Relaxed surfaces of NbO2 (I41/a)

Miller indices refer to the conventional cell with roughly a = 13.7 Å, c = 6.0 Å. A slab's termination, or an adsorbate's site, needn't be the most stable one. Unless it was free, the lattice is the bulk crystal's, which may come from another functional.

A (100) slab (32 Nb and 64 O atoms), relaxed in RPBE:
96
Lattice="6.0765 0 0 0 13.895 0 0 0 28.2872" pbc="T T F"
O 2.969 1.741 7.499
O 5.965 1.724 7.487
O 0.111 8.672 7.487
O 3.107 8.688 7.499
Nb 1.368 1.592 8.58
Nb 4.709 8.539 8.58
Nb 4.389 1.887 8.748
O 1.501 3.762 8.677
O 4.583 3.89 8.7
O 4.557 6.527 8.69
O 1.504 6.66 8.707
Nb 1.687 8.835 8.748
O 4.576 10.709 8.677
O 1.493 10.838 8.7
O 1.519 13.475 8.69
O 4.572 13.607 8.707
Nb 2.897 5.205 9.049
Nb 3.18 12.153 9.049
Nb 0.134 5.214 9.192
Nb 5.942 12.161 9.192
O 6.074 1.747 10.139
O 0.002 8.695 10.139
O 3.03 1.743 10.17
O 3.046 8.69 10.17
O 3.062 5.192 10.923
O 3.014 12.139 10.923
O 0.016 5.202 11.024
O 6.06 12.15 11.024
Nb 0.16 1.733 12.169
Nb 5.916 8.68 12.169
O 1.456 0.179 12.305
O 4.56 0.337 12.298
O 4.567 3.122 12.307
O 1.47 3.288 12.315
O 4.621 7.126 12.305
O 1.517 7.285 12.298
O 1.509 10.07 12.307
O 4.606 10.235 12.315
Nb 2.899 1.726 12.383
Nb 3.178 8.674 12.383
Nb 4.4 5.095 12.539
Nb 1.714 5.31 12.539
Nb 1.677 12.043 12.539
Nb 4.363 12.258 12.539
O 0.036 5.209 13.939
O 6.04 12.157 13.939
O 3.071 5.204 14.068
O 3.006 12.152 14.068
O 6.044 1.743 14.219
O 0.033 8.691 14.219
O 3.002 1.738 14.349
O 3.074 8.686 14.349
Nb 1.324 1.637 15.749
Nb 4.715 1.852 15.748
Nb 4.752 8.585 15.749
Nb 1.362 8.8 15.748
Nb 0.14 5.221 15.904
Nb 5.937 12.169 15.904
O 1.568 3.66 15.972
O 4.548 3.825 15.981
O 4.555 6.611 15.989
O 1.583 6.769 15.982
O 4.508 10.607 15.972
O 1.529 10.773 15.981
O 1.521 13.558 15.989
O 4.494 13.716 15.982
Nb 2.878 5.215 16.119
Nb 3.198 12.162 16.119
O 3.022 1.745 17.264
O 3.055 8.693 17.264
O 6.052 1.756 17.364
O 0.024 8.703 17.364
O 0.008 5.205 18.117
O 3.041 5.2 18.148
O 3.036 12.148 18.148
O 6.068 12.152 18.117
Nb 2.904 1.734 19.095
Nb 3.172 8.681 19.095
Nb 0.141 1.742 19.238
Nb 5.935 8.69 19.238
Nb 4.725 5.06 19.539
Nb 1.351 12.008 19.539
O 1.534 0.288 19.581
O 4.557 0.42 19.597
O 4.532 3.057 19.588
O 1.537 3.186 19.61
O 4.542 7.235 19.581
O 1.519 7.368 19.597
O 1.545 10.005 19.588
O 4.539 10.133 19.61
Nb 1.671 5.356 19.707
Nb 4.406 12.303 19.707
O 0.069 5.207 20.789
O 3.15 5.223 20.801
O 2.927 12.171 20.801
O 6.008 12.154 20.789

A (100) slab with H added as an adsorbate (1 H, 32 Nb and 64 O atoms), relaxed in RPBE with the first 72 atoms held:
97
Lattice="6.0765 0 0 0 13.895 0 0 0 28.2872" pbc="T T F"
O 2.969 1.741 6.249
O 5.965 1.724 6.237
O 0.111 8.672 6.237
O 3.107 8.688 6.249
Nb 1.368 1.592 7.33
Nb 4.709 8.539 7.33
O 1.501 3.762 7.427
O 4.583 3.89 7.45
O 4.557 6.527 7.44
O 4.576 10.709 7.427
O 1.493 10.838 7.45
O 1.519 13.475 7.44
Nb 4.389 1.887 7.498
O 1.504 6.66 7.457
Nb 1.687 8.835 7.498
O 4.572 13.607 7.457
Nb 2.897 5.205 7.799
Nb 3.18 12.153 7.799
Nb 0.134 5.214 7.942
Nb 5.942 12.161 7.942
O 3.03 1.743 8.92
O 6.074 1.747 8.889
O 0.002 8.695 8.889
O 3.046 8.69 8.92
O 3.062 5.192 9.673
O 3.014 12.139 9.673
O 0.016 5.202 9.774
O 6.06 12.15 9.774
Nb 0.16 1.733 10.919
Nb 5.916 8.68 10.919
O 4.56 0.337 11.048
O 1.517 7.285 11.048
O 1.456 0.179 11.055
Nb 2.899 1.726 11.133
O 4.567 3.122 11.057
O 1.47 3.288 11.065
O 4.621 7.126 11.055
Nb 3.178 8.674 11.133
O 1.509 10.07 11.057
O 4.606 10.235 11.065
Nb 4.4 5.095 11.289
Nb 1.714 5.31 11.289
Nb 1.677 12.043 11.289
Nb 4.363 12.258 11.289
O 0.036 5.209 12.689
O 6.04 12.157 12.689
O 3.071 5.204 12.818
O 3.006 12.152 12.818
O 6.044 1.743 12.969
O 0.033 8.691 12.969
O 3.002 1.738 13.099
O 3.074 8.686 13.099
Nb 1.324 1.637 14.499
Nb 4.715 1.852 14.498
Nb 4.752 8.585 14.499
Nb 1.362 8.8 14.498
O 1.568 3.66 14.722
O 4.548 3.825 14.731
Nb 0.14 5.221 14.654
O 4.555 6.611 14.739
O 1.583 6.769 14.732
O 4.508 10.607 14.722
O 1.529 10.773 14.731
Nb 5.937 12.169 14.654
O 1.521 13.558 14.739
O 4.494 13.716 14.732
Nb 2.878 5.215 14.869
Nb 3.198 12.162 14.869
O 3.022 1.745 16.014
O 3.055 8.693 16.014
O 6.052 1.756 16.114
O 0.024 8.703 16.114
O 0.038 5.233 16.833
O 6.062 12.121 16.84
O 3.061 5.249 16.883
O 3.075 12.098 16.885
Nb 3.032 1.73 17.837
Nb 3.202 8.684 17.846
Nb 5.971 8.681 17.986
Nb 0.361 1.722 18.108
O 4.567 0.349 18.23
O 4.559 3.12 18.197
O 1.647 0.223 18.311
O 1.652 3.225 18.314
Nb 4.798 5.037 18.267
O 4.572 7.248 18.341
Nb 4.814 12.316 18.325
O 1.546 7.37 18.363
O 1.536 9.986 18.374
O 4.573 10.117 18.362
Nb 1.77 11.988 18.429
Nb 1.751 5.365 18.454
O 0.125 5.194 19.514
O 3.216 5.232 19.544
O 0.154 12.161 19.533
O 3.207 12.123 19.557
H 5.999 1.797 19.869

A (100) slab with H added as an adsorbate (1 H, 32 Nb and 64 O atoms), relaxed in RPBE with the first 72 atoms held:
97
Lattice="6.0765 0 0 0 13.895 0 0 0 28.2872" pbc="T T F"
O 2.969 1.741 6.249
O 5.965 1.724 6.237
O 0.111 8.672 6.237
O 3.107 8.688 6.249
Nb 1.368 1.592 7.33
Nb 4.709 8.539 7.33
O 1.501 3.762 7.427
O 4.583 3.89 7.45
O 4.557 6.527 7.44
O 4.576 10.709 7.427
O 1.493 10.838 7.45
O 1.519 13.475 7.44
Nb 4.389 1.887 7.498
O 1.504 6.66 7.457
Nb 1.687 8.835 7.498
O 4.572 13.607 7.457
Nb 2.897 5.205 7.799
Nb 3.18 12.153 7.799
Nb 0.134 5.214 7.942
Nb 5.942 12.161 7.942
O 3.03 1.743 8.92
O 6.074 1.747 8.889
O 0.002 8.695 8.889
O 3.046 8.69 8.92
O 3.062 5.192 9.673
O 3.014 12.139 9.673
O 0.016 5.202 9.774
O 6.06 12.15 9.774
Nb 0.16 1.733 10.919
Nb 5.916 8.68 10.919
O 4.56 0.337 11.048
O 1.517 7.285 11.048
O 1.456 0.179 11.055
Nb 2.899 1.726 11.133
O 4.567 3.122 11.057
O 1.47 3.288 11.065
O 4.621 7.126 11.055
Nb 3.178 8.674 11.133
O 1.509 10.07 11.057
O 4.606 10.235 11.065
Nb 4.4 5.095 11.289
Nb 1.714 5.31 11.289
Nb 1.677 12.043 11.289
Nb 4.363 12.258 11.289
O 0.036 5.209 12.689
O 6.04 12.157 12.689
O 3.071 5.204 12.818
O 3.006 12.152 12.818
O 6.044 1.743 12.969
O 0.033 8.691 12.969
O 3.002 1.738 13.099
O 3.074 8.686 13.099
Nb 1.324 1.637 14.499
Nb 4.715 1.852 14.498
Nb 4.752 8.585 14.499
Nb 1.362 8.8 14.498
O 1.568 3.66 14.722
O 4.548 3.825 14.731
Nb 0.14 5.221 14.654
O 4.555 6.611 14.739
O 1.583 6.769 14.732
O 4.508 10.607 14.722
O 1.529 10.773 14.731
Nb 5.937 12.169 14.654
O 1.521 13.558 14.739
O 4.494 13.716 14.732
Nb 2.878 5.215 14.869
Nb 3.198 12.162 14.869
O 3.022 1.745 16.014
O 3.055 8.693 16.014
O 6.052 1.756 16.114
O 0.024 8.703 16.114
O 0.037 5.224 16.834
O 3.06 5.243 16.884
O 0.026 12.109 16.862
O 3.065 12.092 16.89
Nb 3.008 1.719 17.837
Nb 3.201 8.662 17.844
Nb 5.96 8.674 17.988
Nb 0.337 1.713 18.112
O 4.606 0.36 18.243
O 4.546 3.108 18.192
O 1.646 0.219 18.305
O 1.648 3.214 18.311
Nb 4.788 5.017 18.265
O 4.582 7.23 18.337
O 1.576 9.977 18.348
Nb 1.402 11.972 18.287
O 1.548 7.359 18.361
O 4.569 10.096 18.377
Nb 4.461 12.317 18.429
Nb 1.739 5.353 18.454
O 0.116 5.179 19.513
O 3.209 5.221 19.54
O 2.987 12.134 19.528
O 6.048 12.132 19.522
H 6.002 1.866 19.875

A (100) slab (32 Nb and 64 O atoms), relaxed in RPBE with the first 72 atoms held:
96
Lattice="6.0765 0 0 0 13.895 0 0 0 28.2872" pbc="T T F"
O 2.969 1.741 6.249
O 5.965 1.724 6.237
O 0.111 8.672 6.237
O 3.107 8.688 6.249
Nb 1.368 1.592 7.33
Nb 4.709 8.539 7.33
O 1.501 3.762 7.427
O 4.583 3.89 7.45
O 4.557 6.527 7.44
O 4.576 10.709 7.427
O 1.493 10.838 7.45
O 1.519 13.475 7.44
Nb 4.389 1.887 7.498
O 1.504 6.66 7.457
Nb 1.687 8.835 7.498
O 4.572 13.607 7.457
Nb 2.897 5.205 7.799
Nb 3.18 12.153 7.799
Nb 0.134 5.214 7.942
Nb 5.942 12.161 7.942
O 3.03 1.743 8.92
O 6.074 1.747 8.889
O 0.002 8.695 8.889
O 3.046 8.69 8.92
O 3.062 5.192 9.673
O 3.014 12.139 9.673
O 0.016 5.202 9.774
O 6.06 12.15 9.774
Nb 0.16 1.733 10.919
Nb 5.916 8.68 10.919
O 4.56 0.337 11.048
O 1.517 7.285 11.048
O 1.456 0.179 11.055
Nb 2.899 1.726 11.133
O 4.567 3.122 11.057
O 1.47 3.288 11.065
O 4.621 7.126 11.055
Nb 3.178 8.674 11.133
O 1.509 10.07 11.057
O 4.606 10.235 11.065
Nb 4.4 5.095 11.289
Nb 1.714 5.31 11.289
Nb 1.677 12.043 11.289
Nb 4.363 12.258 11.289
O 0.036 5.209 12.689
O 6.04 12.157 12.689
O 3.071 5.204 12.818
O 3.006 12.152 12.818
O 6.044 1.743 12.969
O 0.033 8.691 12.969
O 3.002 1.738 13.099
O 3.074 8.686 13.099
Nb 1.324 1.637 14.499
Nb 4.715 1.852 14.498
Nb 4.752 8.585 14.499
Nb 1.362 8.8 14.498
O 1.568 3.66 14.722
O 4.548 3.825 14.731
Nb 0.14 5.221 14.654
O 4.555 6.611 14.739
O 1.583 6.769 14.732
O 4.508 10.607 14.722
O 1.529 10.773 14.731
Nb 5.937 12.169 14.654
O 1.521 13.558 14.739
O 4.494 13.716 14.732
Nb 2.878 5.215 14.869
Nb 3.198 12.162 14.869
O 3.022 1.745 16.014
O 3.055 8.693 16.014
O 6.052 1.756 16.114
O 0.024 8.703 16.114
O 0.008 5.205 16.865
O 3.039 5.2 16.896
O 3.046 12.144 16.89
O 6.037 12.156 16.877
Nb 2.905 1.737 17.845
Nb 3.174 8.687 17.847
Nb 0.148 1.739 17.99
Nb 5.942 8.684 17.988
O 1.521 0.284 18.339
O 4.522 0.416 18.337
O 4.527 3.056 18.334
Nb 4.716 5.063 18.284
O 4.531 7.237 18.332
O 1.514 7.365 18.347
Nb 4.712 12.306 18.349
O 1.53 3.187 18.358
O 1.503 10.001 18.352
O 4.532 10.128 18.358
Nb 1.655 12.013 18.402
Nb 1.662 5.354 18.459
O 0.06 5.209 19.536
O 3.145 5.219 19.548
O 0.078 12.161 19.548
O 3.114 12.155 19.541

A (100) slab with OH added as an adsorbate (1 H, 32 Nb and 65 O atoms), relaxed in r2SCAN with the first 72 atoms held:
98
Lattice="5.9899 0 0 0 13.7282 0 0 0 28.1546" pbc="T T F"
O 2.954 1.722 6.261
O 5.908 1.716 6.263
O 0.082 8.58 6.263
O 3.036 8.586 6.261
Nb 1.41 1.583 7.36
Nb 4.58 8.447 7.36
Nb 4.392 1.872 7.485
O 1.479 3.709 7.452
O 4.516 3.858 7.477
O 4.501 6.457 7.481
O 1.479 6.605 7.483
Nb 1.598 8.736 7.485
O 4.511 10.573 7.452
O 1.474 10.722 7.477
O 1.489 13.321 7.481
O 4.511 13.469 7.483
Nb 2.852 5.154 7.817
Nb 3.138 12.018 7.817
Nb 0.137 5.157 7.966
Nb 5.852 12.022 7.966
O 2.957 1.725 8.899
O 5.972 1.742 8.872
O 0.018 8.607 8.872
O 3.033 8.589 8.899
O 3.027 5.131 9.67
O 2.963 11.995 9.67
O 0.022 5.141 9.793
O 5.968 12.005 9.793
Nb 0.163 1.711 10.873
Nb 5.826 8.576 10.873
O 1.453 0.165 11.014
O 4.495 0.332 10.991
Nb 2.853 1.708 11.036
O 4.494 3.084 10.994
O 1.464 3.265 11.03
O 4.537 7.029 11.014
O 1.495 7.196 10.991
Nb 3.137 8.572 11.036
O 1.495 9.948 10.994
O 4.526 10.129 11.03
Nb 4.366 5.025 11.266
Nb 1.682 5.254 11.267
Nb 1.624 11.889 11.266
Nb 4.307 12.118 11.267
O 0.031 5.15 12.635
O 5.959 12.014 12.635
O 3.042 5.128 12.779
O 2.948 11.992 12.779
O 5.943 1.736 12.876
O 0.047 8.6 12.876
O 2.964 1.715 13.02
O 3.026 8.579 13.02
Nb 1.312 1.61 14.388
Nb 4.619 1.839 14.389
Nb 4.677 8.474 14.388
Nb 1.371 8.703 14.389
O 1.531 3.6 14.624
Nb 0.142 5.156 14.619
O 1.542 6.699 14.64
O 4.459 10.464 14.624
Nb 5.848 12.021 14.619
O 4.448 13.563 14.64
O 4.49 3.78 14.661
O 4.49 6.532 14.664
O 1.5 10.644 14.661
O 1.5 13.396 14.664
Nb 2.832 5.153 14.781
Nb 3.158 12.017 14.781
O 2.973 1.723 15.862
O 3.017 8.587 15.862
O 5.957 1.733 15.984
O 0.032 8.597 15.984
O 0.047 5.193 16.728
O 5.928 11.951 16.727
O 3.049 5.201 16.764
O 3.003 11.897 16.765
Nb 2.876 1.709 17.674
Nb 3.139 8.576 17.691
Nb 5.862 8.587 17.838
O 1.593 0.172 17.925
Nb 0.212 1.718 18.006
O 1.571 3.234 18.045
O 4.453 0.377 18.09
O 4.454 3.054 18.067
Nb 1.371 11.884 18.131
Nb 4.641 4.983 18.151
O 4.493 7.149 18.203
O 1.511 7.285 18.183
O 1.535 9.879 18.163
O 4.484 10.003 18.247
Nb 1.637 5.287 18.266
Nb 4.38 12.16 18.269
O 0.082 5.13 19.366
O 3.113 5.15 19.37
O 2.899 12.027 19.368
O 5.94 12.04 19.369
O 0.23 1.613 19.918
H 5.783 1.111 20.608

A (100) slab with CO added as an adsorbate (1 C, 32 Nb and 65 O atoms), relaxed in r2SCAN with the first 72 atoms held:
98
Lattice="5.9899 0 0 0 13.7282 0 0 0 28.1546" pbc="T T F"
O 2.954 1.722 6.261
O 5.908 1.716 6.263
O 0.082 8.58 6.263
O 3.036 8.586 6.261
Nb 1.41 1.583 7.36
Nb 4.58 8.447 7.36
Nb 4.392 1.872 7.485
O 1.479 3.709 7.452
O 4.516 3.858 7.477
O 4.501 6.457 7.481
O 1.479 6.605 7.483
Nb 1.598 8.736 7.485
O 4.511 10.573 7.452
O 1.474 10.722 7.477
O 1.489 13.321 7.481
O 4.511 13.469 7.483
Nb 2.852 5.154 7.817
Nb 3.138 12.018 7.817
Nb 0.137 5.157 7.966
Nb 5.852 12.022 7.966
O 2.957 1.725 8.899
O 5.972 1.742 8.872
O 0.018 8.607 8.872
O 3.033 8.589 8.899
O 3.027 5.131 9.67
O 2.963 11.995 9.67
O 0.022 5.141 9.793
O 5.968 12.005 9.793
Nb 0.163 1.711 10.873
Nb 5.826 8.576 10.873
O 1.453 0.165 11.014
O 4.495 0.332 10.991
Nb 2.853 1.708 11.036
O 4.494 3.084 10.994
O 1.464 3.265 11.03
O 4.537 7.029 11.014
O 1.495 7.196 10.991
Nb 3.137 8.572 11.036
O 1.495 9.948 10.994
O 4.526 10.129 11.03
Nb 4.366 5.025 11.266
Nb 1.682 5.254 11.267
Nb 1.624 11.889 11.266
Nb 4.307 12.118 11.267
O 0.031 5.15 12.635
O 5.959 12.014 12.635
O 3.042 5.128 12.779
O 2.948 11.992 12.779
O 5.943 1.736 12.876
O 0.047 8.6 12.876
O 2.964 1.715 13.02
O 3.026 8.579 13.02
Nb 1.312 1.61 14.388
Nb 4.619 1.839 14.389
Nb 4.677 8.474 14.388
Nb 1.371 8.703 14.389
O 1.531 3.6 14.624
Nb 0.142 5.156 14.619
O 1.542 6.699 14.64
O 4.459 10.464 14.624
Nb 5.848 12.021 14.619
O 4.448 13.563 14.64
O 4.49 3.78 14.661
O 4.49 6.532 14.664
O 1.5 10.644 14.661
O 1.5 13.396 14.664
Nb 2.832 5.153 14.781
Nb 3.158 12.017 14.781
O 2.973 1.723 15.862
O 3.017 8.587 15.862
O 5.957 1.733 15.984
O 0.032 8.597 15.984
O 0.065 5.07 16.727
O 0.007 12.071 16.736
O 2.962 5.03 16.761
O 2.953 12.086 16.752
Nb 2.839 1.713 17.69
Nb 3.107 8.571 17.701
Nb 0.109 1.717 17.837
O 4.391 6.989 17.951
Nb 5.73 8.568 17.959
O 4.394 10.147 18.003
Nb 4.608 5.021 18.129
O 1.472 9.92 18.144
O 4.434 0.421 18.152
O 4.432 3.002 18.157
O 1.481 7.225 18.151
Nb 1.522 11.843 18.198
Nb 4.536 12.125 18.205
O 1.475 0.311 18.254
O 1.483 3.115 18.277
Nb 1.597 5.297 18.275
O 3.075 5.134 19.366
O 0.034 5.152 19.368
O 0.012 12.001 19.373
O 2.996 12.027 19.353
C 5.431 8.551 20.173
O 5.244 8.544 21.299

A (100) slab with CO added as an adsorbate (1 C, 32 Nb and 65 O atoms), relaxed in r2SCAN with the first 72 atoms held:
98
Lattice="5.9899 0 0 0 13.7282 0 0 0 28.1546" pbc="T T F"
O 2.954 1.722 6.261
O 5.908 1.716 6.263
O 0.082 8.58 6.263
O 3.036 8.586 6.261
Nb 1.41 1.583 7.36
Nb 4.58 8.447 7.36
Nb 4.392 1.872 7.485
O 1.479 3.709 7.452
O 4.516 3.858 7.477
O 4.501 6.457 7.481
O 1.479 6.605 7.483
Nb 1.598 8.736 7.485
O 4.511 10.573 7.452
O 1.474 10.722 7.477
O 1.489 13.321 7.481
O 4.511 13.469 7.483
Nb 2.852 5.154 7.817
Nb 3.138 12.018 7.817
Nb 0.137 5.157 7.966
Nb 5.852 12.022 7.966
O 2.957 1.725 8.899
O 5.972 1.742 8.872
O 0.018 8.607 8.872
O 3.033 8.589 8.899
O 3.027 5.131 9.67
O 2.963 11.995 9.67
O 0.022 5.141 9.793
O 5.968 12.005 9.793
Nb 0.163 1.711 10.873
Nb 5.826 8.576 10.873
O 1.453 0.165 11.014
O 4.495 0.332 10.991
Nb 2.853 1.708 11.036
O 4.494 3.084 10.994
O 1.464 3.265 11.03
O 4.537 7.029 11.014
O 1.495 7.196 10.991
Nb 3.137 8.572 11.036
O 1.495 9.948 10.994
O 4.526 10.129 11.03
Nb 4.366 5.025 11.266
Nb 1.682 5.254 11.267
Nb 1.624 11.889 11.266
Nb 4.307 12.118 11.267
O 0.031 5.15 12.635
O 5.959 12.014 12.635
O 3.042 5.128 12.779
O 2.948 11.992 12.779
O 5.943 1.736 12.876
O 0.047 8.6 12.876
O 2.964 1.715 13.02
O 3.026 8.579 13.02
Nb 1.312 1.61 14.388
Nb 4.619 1.839 14.389
Nb 4.677 8.474 14.388
Nb 1.371 8.703 14.389
O 1.531 3.6 14.624
Nb 0.142 5.156 14.619
O 1.542 6.699 14.64
O 4.459 10.464 14.624
Nb 5.848 12.021 14.619
O 4.448 13.563 14.64
O 4.49 3.78 14.661
O 4.49 6.532 14.664
O 1.5 10.644 14.661
O 1.5 13.396 14.664
Nb 2.832 5.153 14.781
Nb 3.158 12.017 14.781
O 2.973 1.723 15.862
O 3.017 8.587 15.862
O 5.957 1.733 15.984
O 0.032 8.597 15.984
O 5.949 5.242 16.718
O 5.907 11.895 16.712
O 3.032 5.255 16.753
O 3.021 11.863 16.761
Nb 2.803 1.705 17.742
Nb 3.141 8.576 17.69
O 1.535 0.092 17.843
Nb 5.867 8.577 17.836
Nb 0.213 1.704 17.929
O 1.536 3.318 17.886
O 4.506 0.345 18.096
O 4.516 3.068 18.1
O 1.55 7.283 18.149
Nb 1.362 11.871 18.105
Nb 4.414 4.973 18.214
Nb 1.396 5.272 18.158
O 1.547 9.858 18.163
O 4.498 7.177 18.265
O 4.492 9.973 18.283
Nb 4.377 12.164 18.271
O 2.939 5.13 19.343
O 5.953 5.147 19.359
O 2.889 12.029 19.352
O 5.946 12.003 19.353
C 1.431 1.687 19.794
O 2.542 1.692 20.187

A (101) slab (48 Nb and 96 O atoms), relaxed in r2SCAN:
144
Lattice="10.1587 0 0 0.8831 10.1203 0 0 0 31.5686" pbc="T T F"
O 2.672 9.563 7.396
O 7.378 4.519 7.528
O 7.264 1.67 7.847
O 4.528 4.504 8.201
O 2.482 6.749 8.234
O 10.015 9.647 8.343
Nb 2.967 0.447 8.447
Nb 5.989 3.058 8.42
Nb 1.237 8.398 8.375
Nb 8.532 5.544 8.506
O 4.42 1.736 8.64
O 9.973 6.915 8.688
O 1.784 3.999 9.007
O 7.197 9.194 9.035
Nb 3.135 5.266 9.175
Nb 7.528 0.431 9.301
O 1.597 1.278 9.543
O 4.523 9.088 9.501
O 9.255 4.092 9.565
O 7.16 6.413 9.574
Nb 0.406 2.742 9.955
Nb 5.897 7.799 9.958
O 6.54 3.676 10.243
O 1.795 8.707 10.253
O 9.038 1.424 10.422
O 4.431 6.423 10.402
Nb 5.157 2.247 10.71
Nb 10.446 7.444 10.763
O 3.687 3.829 10.961
Nb 7.874 4.944 10.999
O 1.807 5.866 10.973
O 9.17 8.777 10.986
Nb 3.255 9.996 10.964
O 6.483 0.787 11.051
O 6.476 8.352 11.725
O 3.664 1.045 11.766
O 1.014 3.244 11.756
O 9.255 6.05 11.819
Nb 2.492 4.595 12.223
Nb 9.661 1.984 12.297
Nb 5.062 6.952 12.284
O 0.91 0.382 12.371
O 8.327 3.425 12.367
O 6.432 5.52 12.369
O 3.632 8.476 12.36
Nb 7.932 9.565 12.538
O 5.56 2.81 12.763
O 0.921 7.804 12.8
O 8.409 0.61 13.233
O 3.654 5.737 13.261
O 5.568 0.182 13.705
O 2.84 3.086 13.717
O 1.002 5.046 13.701
O 8.458 7.972 13.678
Nb 2.165 8.998 13.673
Nb 4.092 1.583 13.815
Nb 6.767 3.906 13.796
Nb 9.772 6.408 13.849
O 10.224 2.351 14.316
O 5.516 7.468 14.336
O 2.741 0.175 14.391
O 8.242 5.215 14.408
Nb 6.944 8.672 14.864
O 7.548 2.511 15.021
O 5.475 4.793 15.064
O 2.793 7.714 15.063
O 0.946 9.719 15.081
Nb 1.333 3.54 15.194
Nb 8.83 1.033 15.312
Nb 4.088 6.203 15.33
O 4.789 2.038 15.736
O 10.333 7.145 15.656
O 2.72 4.845 15.833
O 8.218 9.858 15.912
Nb 3.421 0.68 16.238
Nb 8.838 5.85 16.257
Nb 6.176 3.342 16.375
O 2.035 2.09 16.504
O 10.121 4.371 16.547
O 7.447 7.284 16.487
O 5.6 9.289 16.506
Nb 1.448 8.331 16.704
O 9.427 1.668 17.16
O 4.768 6.708 17.178
O 2.876 9.535 17.232
O 7.444 4.532 17.252
Nb 7.896 0.474 17.72
Nb 0.743 2.977 17.773
Nb 3.417 5.299 17.754
O 6.508 1.836 17.868
O 4.67 3.796 17.852
O 1.942 6.701 17.864
Nb 6.228 8.005 17.896
O 10.093 9.031 17.891
O 3.856 1.146 18.307
O 9.26 6.273 18.336
O 1.95 4.073 18.806
O 7.471 9.199 18.769
Nb 10.619 7.438 19.031
O 1.078 1.363 19.199
O 9.341 3.458 19.201
O 6.599 6.501 19.198
O 4.76 8.527 19.209
Nb 5.017 2.288 19.346
Nb 8.008 4.898 19.272
Nb 3.33 10.051 19.284
O 8.413 0.833 19.75
O 6.495 3.638 19.813
O 3.845 5.838 19.802
O 1.916 8.651 19.843
O 1.027 6.096 20.517
O 5.703 1.017 20.596
Nb 9.795 1.939 20.569
O 3.822 3.054 20.608
Nb 5.138 7.007 20.605
O 9.381 8.226 20.583
Nb 8.106 9.559 20.806
Nb 2.352 4.636 20.859
O 8.63 5.459 21.146
O 3.079 0.459 21.166
O 0.97 3.206 21.326
O 6.598 8.297 21.316
Nb 7.104 4.141 21.614
Nb 2.496 9.204 21.611
O 0.35 0.469 21.995
O 8.414 2.791 22.003
O 5.913 5.605 22.026
O 3.87 7.915 22.068
Nb 10.14 6.451 22.268
Nb 4.375 1.617 22.393
O 1.196 7.809 22.533
O 5.725 2.883 22.561
O 3.09 5.147 22.929
O 8.578 10.089 22.881
Nb 9.136 1.338 23.063
Nb 1.521 3.825 23.149
Nb 4.543 6.436 23.122
O 8.536 7.356 23.226
Nb 7.155 8.605 23.194
O 5.028 0.133 23.334
O 2.982 2.379 23.368
O 10.404 5.213 23.721
O 10.29 2.364 24.041
O 5.721 7.44 24.172
